Relaxed surfaces of FeCu2Na3O6 (C2/m)

Miller indices refer to the conventional cell with roughly a = 5.2 Å, b = 9.0 Å, c = 5.6 Å, beta = 108.1°. A slab's termination, or an adsorbate's site, needn't be the most stable one. Unless it was free, the lattice is the bulk crystal's, which may come from another functional.

A (131) slab (20 Cu, 10 Fe, 30 Na and 60 O atoms), relaxed in r2SCAN+U:
120
Lattice="8.9672 0 0 2.9851 12.634 0 0 0 23.7796" pbc="T T F"
O 1.488 5.043 7.309
O 7.464 11.36 7.309
Na 2.984 3.103 7.361
Na 5.971 3.064 7.377
Na 8.965 3.116 7.411
O 4.422 5.007 7.358
O 7.529 5.017 7.358
Na 2.98 9.381 7.377
Na 5.974 9.433 7.411
Na 8.96 9.42 7.361
O 4.538 11.334 7.358
O 10.398 11.324 7.358
Cu 2.969 6.248 7.471
Cu 8.979 6.254 7.472
Cu 5.988 12.57 7.472
Cu 8.945 12.565 7.471
O 1.576 1.232 7.617
O 4.48 1.167 7.571
O 7.395 1.229 7.604
O 4.404 7.546 7.604
O 7.552 7.549 7.617
O 10.456 7.483 7.571
Fe 5.974 6.227 7.675
Fe 2.983 12.544 7.675
O 8.965 0.016 9.598
O 5.974 6.333 9.598
O 5.973 0.049 9.727
Cu 1.532 1.381 9.738
Cu 7.436 1.391 9.729
Na 7.518 4.548 9.708
Na 1.499 4.563 9.681
Na 4.426 4.551 9.71
O 2.982 6.366 9.727
Cu 4.445 7.708 9.729
Cu 7.508 7.698 9.738
Na 4.526 10.865 9.708
Na 7.475 10.88 9.681
Na 10.402 10.868 9.71
O 2.995 0.033 9.761
Fe 4.478 1.321 9.778
O 8.974 2.737 9.79
O 2.977 2.753 9.811
O 5.981 2.768 9.802
O 8.971 6.35 9.761
Fe 10.455 7.638 9.778
O 2.99 9.085 9.802
O 5.983 9.054 9.79
O 8.953 9.07 9.811
O 7.467 1.472 11.745
O 4.476 7.789 11.745
O 1.499 1.471 11.754
O 4.485 1.502 11.801
Na 5.984 5.971 11.817
O 7.475 7.788 11.754
O 10.461 7.819 11.801
Na 2.993 12.288 11.817
Cu 2.993 2.826 11.893
Cu 5.975 2.829 11.886
Fe 8.967 2.828 11.89
Na 2.988 5.986 11.89
Cu 2.984 9.146 11.886
Fe 5.976 9.145 11.89
Cu 8.969 9.143 11.893
Na 8.964 12.303 11.89
O 1.501 4.183 12.034
O 4.483 4.153 11.979
O 7.469 4.184 12.025
Na 8.96 6.001 11.963
O 4.477 10.501 12.025
O 7.477 10.5 12.034
O 10.459 10.47 11.979
Na 5.969 12.318 11.963
O 2.986 2.887 13.977
O 5.991 2.903 13.969
O 8.961 2.918 13.99
Fe 4.489 4.334 14.001
Cu 7.436 4.275 14.041
O 5.972 5.622 14.018
O 3 9.22 13.969
O 5.97 9.235 13.99
O 8.962 9.204 13.977
Cu 4.445 10.592 14.041
Fe 10.465 10.651 14.001
O 2.981 11.939 14.018
Na 1.45 1.107 14.071
Na 4.542 1.104 14.07
Na 7.469 1.092 14.098
Cu 1.532 4.264 14.05
O 2.995 5.606 14.052
Na 4.477 7.409 14.098
Na 7.426 7.424 14.071
Na 10.518 7.421 14.07
Cu 7.508 10.581 14.05
O 8.971 11.923 14.052
O 8.97 5.639 14.182
O 5.979 11.956 14.182
Fe 8.969 5.745 16.105
Fe 5.978 12.062 16.105
O 1.573 4.426 16.175
O 7.392 4.423 16.163
O 4.488 4.489 16.208
O 4.401 10.74 16.163
O 7.549 10.743 16.175
O 10.464 10.806 16.208
Cu 3.008 5.724 16.309
Cu 5.965 5.719 16.308
Cu 2.973 12.036 16.308
Cu 8.984 12.041 16.309
O 1.439 0.638 16.421
O 4.546 0.648 16.421
Na 8.97 2.539 16.368
Na 2.997 2.591 16.403
Na 5.984 2.552 16.418
O 7.415 6.955 16.421
O 10.522 6.965 16.421
Na 2.992 8.869 16.418
Na 5.979 8.856 16.368
Na 8.973 8.908 16.403
O 7.48 0.612 16.47
O 4.489 6.929 16.47

A (10-1) slab (20 Cu, 10 Fe, 30 Na and 60 O atoms), relaxed in r2SCAN+U:
120
Lattice="8.9668 0 0 0 12.6383 0 0 0 23.7776" pbc="T T F"
O 4.483 1.273 7.307
O 4.483 7.592 7.307
O 1.553 1.3 7.363
O 7.414 1.3 7.363
Na 0 3.239 7.428
Na 2.987 3.213 7.358
Na 5.98 3.213 7.358
O 1.553 7.619 7.363
O 7.414 7.619 7.363
Na 2.987 9.532 7.358
Na 5.98 9.532 7.358
Na 0 9.558 7.428
Cu 3.005 0.062 7.471
Cu 5.962 0.062 7.471
Cu 3.005 6.381 7.471
Cu 5.962 6.381 7.471
O 1.57 5.083 7.616
O 4.483 5.146 7.564
O 7.397 5.083 7.616
O 1.57 11.403 7.616
O 7.397 11.403 7.616
O 4.483 11.465 7.564
Fe 0 0.09 7.689
Fe 0 6.409 7.689
O 0 6.302 9.618
O 0 12.621 9.618
Na 1.555 1.766 9.713
Na 4.483 1.75 9.679
Na 7.412 1.766 9.713
Cu 1.531 4.929 9.734
Cu 7.436 4.929 9.734
O 2.994 6.273 9.728
O 5.972 6.273 9.728
Na 1.555 8.086 9.713
Na 4.483 8.069 9.679
Na 7.412 8.086 9.713
Cu 1.531 11.248 9.734
Cu 7.436 11.248 9.734
O 2.994 12.592 9.728
O 5.972 12.592 9.728
O 0 3.564 9.789
O 2.99 3.562 9.808
O 5.976 3.562 9.808
Fe 4.483 4.993 9.77
O 0 9.883 9.789
O 2.99 9.881 9.808
O 5.976 9.881 9.808
Fe 4.483 11.313 9.77
O 1.498 4.845 11.747
O 7.469 4.845 11.747
O 1.498 11.164 11.747
O 7.469 11.164 11.747
O 4.483 4.818 11.802
O 4.483 11.138 11.802
Na 0 0.33 11.889
Na 2.972 0.33 11.889
Na 5.995 0.33 11.889
Fe 0 3.489 11.889
Cu 2.998 3.489 11.889
Cu 5.969 3.489 11.889
Na 0 6.649 11.889
Na 2.972 6.649 11.889
Na 5.995 6.649 11.889
Fe 0 9.808 11.889
Cu 2.998 9.808 11.889
Cu 5.969 9.808 11.889
O 1.498 2.133 12.031
O 7.469 2.133 12.031
O 4.483 2.16 11.976
O 1.498 8.453 12.031
O 4.483 8.479 11.976
O 7.469 8.453 12.031
O 2.994 0.706 14.05
O 5.972 0.706 14.05
Cu 1.531 2.05 14.044
Fe 4.483 1.985 14.008
Cu 7.436 2.05 14.044
O 0 3.414 13.989
O 2.99 3.416 13.97
O 5.976 3.416 13.97
O 2.994 7.025 14.05
O 5.972 7.025 14.05
Fe 4.483 8.304 14.008
Cu 1.531 8.369 14.044
Cu 7.436 8.369 14.044
O 0 9.733 13.989
O 2.99 9.736 13.97
O 5.976 9.736 13.97
Na 1.555 5.212 14.064
Na 4.483 5.228 14.099
Na 7.412 5.212 14.064
Na 1.555 11.531 14.064
Na 4.483 11.547 14.099
Na 7.412 11.531 14.064
O 0 0.676 14.159
O 0 6.996 14.159
Fe 0 0.57 16.089
Fe 0 6.889 16.089
O 4.483 1.832 16.213
O 1.57 1.895 16.161
O 7.397 1.895 16.161
O 1.57 8.214 16.161
O 4.483 8.152 16.213
O 7.397 8.214 16.161
Cu 3.005 0.598 16.306
Cu 5.962 0.598 16.306
Cu 3.005 6.917 16.306
Cu 5.962 6.917 16.306
Na 0 3.739 16.35
Na 2.987 3.766 16.419
Na 5.98 3.766 16.419
O 1.553 5.679 16.414
O 7.414 5.679 16.414
Na 0 10.058 16.35
Na 2.987 10.085 16.419
Na 5.98 10.085 16.419
O 1.553 11.998 16.414
O 7.414 11.998 16.414
O 4.483 5.705 16.47
O 4.483 12.024 16.47

A (130) slab (20 Cu, 10 Fe, 30 Na and 60 O atoms, net moment 4 μB), relaxed in r2SCAN+U:
120
Lattice="8.9672 0 0 2.9848 10.7226 0 0 0 27.5945" pbc="T T F"
Na 7.591 3.874 7.057
Na 5.986 9.132 7.23
Na 4.359 3.732 7.262
O 5.973 5.362 7.839
O 4.421 0.017 7.906
O 3.081 5.35 7.949
O 8.884 5.366 7.936
O 4.552 10.699 7.948
O 10.328 10.664 7.912
Cu 5.954 1.062 8.388
Fe 8.904 0.84 8.614
Cu 2.991 1.04 8.569
O 7.42 2.26 8.633
Cu 4.505 6.374 8.578
Cu 7.45 6.368 8.582
Fe 10.465 6.179 8.751
O 4.491 2.174 8.996
O 5.982 7.484 9.102
O 1.56 2.066 9.302
O 3.075 7.404 9.313
O 8.872 7.39 9.321
Na 10.382 9.136 9.676
Na 8.915 3.749 9.792
Na 6.02 3.776 9.834
Na 7.539 9.214 9.789
Na 3.025 3.786 9.864
Na 4.488 9.167 9.858
O 8.854 0.151 10.475
O 10.457 5.408 10.521
O 3.033 0.029 10.668
O 6.054 0.133 10.669
O 4.517 5.375 10.671
O 7.453 5.373 10.678
Cu 1.522 1.248 11.189
Cu 7.456 1.232 11.227
Cu 3.029 6.6 11.239
Cu 8.926 6.596 11.245
Fe 4.489 1.15 11.307
Fe 5.984 6.519 11.284
O 3.013 2.435 11.844
O 8.861 2.366 11.786
O 6.073 2.367 11.89
O 4.477 7.807 11.891
O 7.482 7.805 11.902
O 10.46 7.79 11.854
Na 1.481 4.149 12.383
Na 2.952 9.506 12.449
Na 4.485 4.117 12.535
Na 5.969 9.467 12.524
Na 9.013 9.489 12.54
Na 7.488 4.111 12.554
O 1.496 0.477 13.066
O 2.993 5.837 13.104
O 8.962 5.83 13.122
O 4.488 0.473 13.177
O 5.978 5.837 13.173
O 7.509 0.395 13.365
Cu 6.018 1.623 13.842
Cu 2.951 1.705 13.753
Fe 8.968 1.664 13.797
Cu 4.478 7.028 13.794
Cu 7.475 7.023 13.801
Fe 10.46 7.025 13.797
O 1.459 2.933 14.23
O 4.48 2.855 14.417
O 5.975 8.214 14.421
O 7.473 2.851 14.528
O 2.991 8.221 14.473
O 8.96 8.213 14.491
Na 4.465 9.94 15.04
Na 9.001 4.545 15.145
Na 2.941 4.562 15.054
Na 5.984 4.584 15.07
Na 7.468 9.933 15.059
Na 10.472 9.902 15.212
O 2.895 0.961 15.705
O 4.471 6.245 15.693
O 7.476 6.243 15.703
O 10.46 6.261 15.74
O 5.955 0.893 15.75
O 9.074 0.962 15.809
Fe 4.48 2.178 16.288
Cu 3.027 7.455 16.349
Fe 5.969 7.532 16.311
Cu 1.512 2.096 16.367
Cu 7.446 2.08 16.405
Cu 8.924 7.451 16.356
O 2.914 3.195 16.926
O 5.935 3.299 16.926
O 4.5 8.678 16.916
O 7.436 8.676 16.923
O 9.081 3.177 17.119
O 10.464 8.643 17.074
Na 7.465 4.883 17.737
Na 8.928 10.264 17.731
Na 4.414 4.837 17.806
Na 3.038 10.302 17.802
Na 5.933 10.274 17.761
Na 1.571 4.914 17.919
O 7.408 1.262 18.293
O 8.878 6.647 18.281
O 3.081 6.66 18.274
O 5.971 6.567 18.492
O 4.477 1.154 18.599
Fe 10.455 7.871 18.844
O 1.549 1.068 18.961
Cu 5.977 2.288 19.025
Fe 9.031 2.488 18.981
Cu 4.503 7.682 19.013
Cu 7.448 7.677 19.016
Cu 3.015 2.266 19.206
O 7.402 3.351 19.647
O 8.872 8.7 19.645
O 4.548 3.311 19.689
O 1.625 3.386 19.682
O 3.069 8.685 19.659
O 5.98 8.688 19.755
Na 7.594 10.319 20.332
Na 5.967 4.919 20.364
Na 4.362 10.177 20.538

A (20-1) slab (20 Cu, 10 Fe, 30 Na and 60 O atoms, net moment 4 μB), relaxed in r2SCAN+U:
120
Lattice="8.9668 0 0 0 10.7238 0 0 0 27.5936" pbc="T T F"
Na 1.471 1.866 7.054
Na 0.243 7.549 7.281
Na 5.838 7.482 7.338
O 0.047 0.265 7.836
O 6.064 0.268 7.862
O 2.882 0.384 7.915
O 7.46 5.961 7.943
O 1.57 5.932 7.952
O 4.505 5.861 7.985
Cu 2.992 4.808 8.448
Cu 7.498 10.039 8.546
Cu 5.973 4.865 8.599
Cu 1.49 10.068 8.604
O 1.532 3.566 8.658
Fe 0.051 4.918 8.696
Fe 4.464 10.304 8.729
O 4.468 3.802 9.18
O 0.025 8.959 9.168
O 6.025 8.976 9.204
O 7.407 3.799 9.282
O 2.935 9.077 9.345
Na 6.04 1.974 9.539
Na 8.938 1.94 9.699
Na 2.929 2.035 9.764
Na 1.594 7.34 9.896
Na 4.404 7.342 9.905
Na 7.456 7.335 9.963
O 4.504 0.37 10.503
O 0.108 5.641 10.529
O 7.481 0.337 10.593
O 1.473 0.4 10.664
O 2.895 5.668 10.725
O 5.952 5.78 10.704
Cu 7.44 4.542 11.218
Cu 2.958 9.907 11.244
Cu 6.011 9.879 11.229
Cu 1.509 4.542 11.258
Fe 4.483 4.62 11.269
Fe 0.008 9.969 11.259
O 0.102 3.402 11.784
O 5.957 3.353 11.833
O 2.901 3.401 11.884
O 1.502 8.697 11.911
O 4.476 8.699 11.878
O 7.473 8.687 11.903
Na 4.479 1.654 12.414
Na 7.452 1.655 12.377
Na 1.499 1.666 12.524
Na 0.037 6.986 12.518
Na 2.939 6.993 12.606
Na 5.982 7.029 12.565
O 7.471 5.302 13.08
O 2.99 10.669 13.105
O 5.986 10.655 13.078
O 4.48 5.304 13.193
O 8.963 10.66 13.161
O 1.463 5.365 13.369
Fe 0 4.108 13.797
Cu 2.966 4.142 13.839
Cu 6.001 4.075 13.755
Cu 1.489 9.474 13.8
Fe 4.483 9.47 13.797
Cu 7.478 9.467 13.794
O 7.504 2.852 14.225
O 4.486 2.913 14.4
O 0.004 8.281 14.432
O 1.496 2.915 14.513
O 2.981 8.286 14.516
O 5.976 8.272 14.489
Na 2.985 1.188 15.028
Na 6.028 1.224 14.988
Na 8.93 1.231 15.076
Na 7.468 6.551 15.07
Na 1.515 6.562 15.216
Na 4.488 6.563 15.179
O 6.066 4.816 15.709
O 4.49 10.241 15.715
O 7.465 10.244 15.683
O 1.494 10.254 15.691
O 8.865 4.815 15.81
O 3.01 4.864 15.76
Fe 4.484 3.597 16.324
Cu 7.457 3.675 16.336
Cu 6.009 9.034 16.349
Fe 8.959 8.972 16.335
Cu 1.527 3.675 16.375
Cu 2.956 9.062 16.365
O 3.015 2.437 16.89
O 6.072 2.549 16.868
O 7.494 7.817 16.929
O 1.486 7.88 17.001
O 8.859 2.576 17.064
O 4.463 7.847 17.091
Na 1.511 0.882 17.63
Na 4.563 0.875 17.688
Na 7.373 0.877 17.697
Na 6.038 6.182 17.829
Na 0.029 6.277 17.894
Na 2.926 6.243 18.055
O 6.032 9.863 18.248
O 1.56 4.418 18.311
O 4.499 4.415 18.414
O 2.942 9.964 18.389
O 8.942 9.981 18.426
Fe 8.916 3.299 18.898
O 7.435 4.651 18.936
Fe 4.503 8.636 18.864
Cu 2.994 3.352 18.995
Cu 1.469 8.902 19.047
Cu 7.477 8.873 18.99
Cu 5.974 3.409 19.145
O 7.397 2.285 19.641
O 4.462 2.356 19.609
O 1.506 2.256 19.65
O 6.084 7.833 19.678
O 2.902 7.949 19.732
O 8.92 7.952 19.758
Na 3.129 0.735 20.256
Na 8.724 0.668 20.312
Na 7.495 6.351 20.54
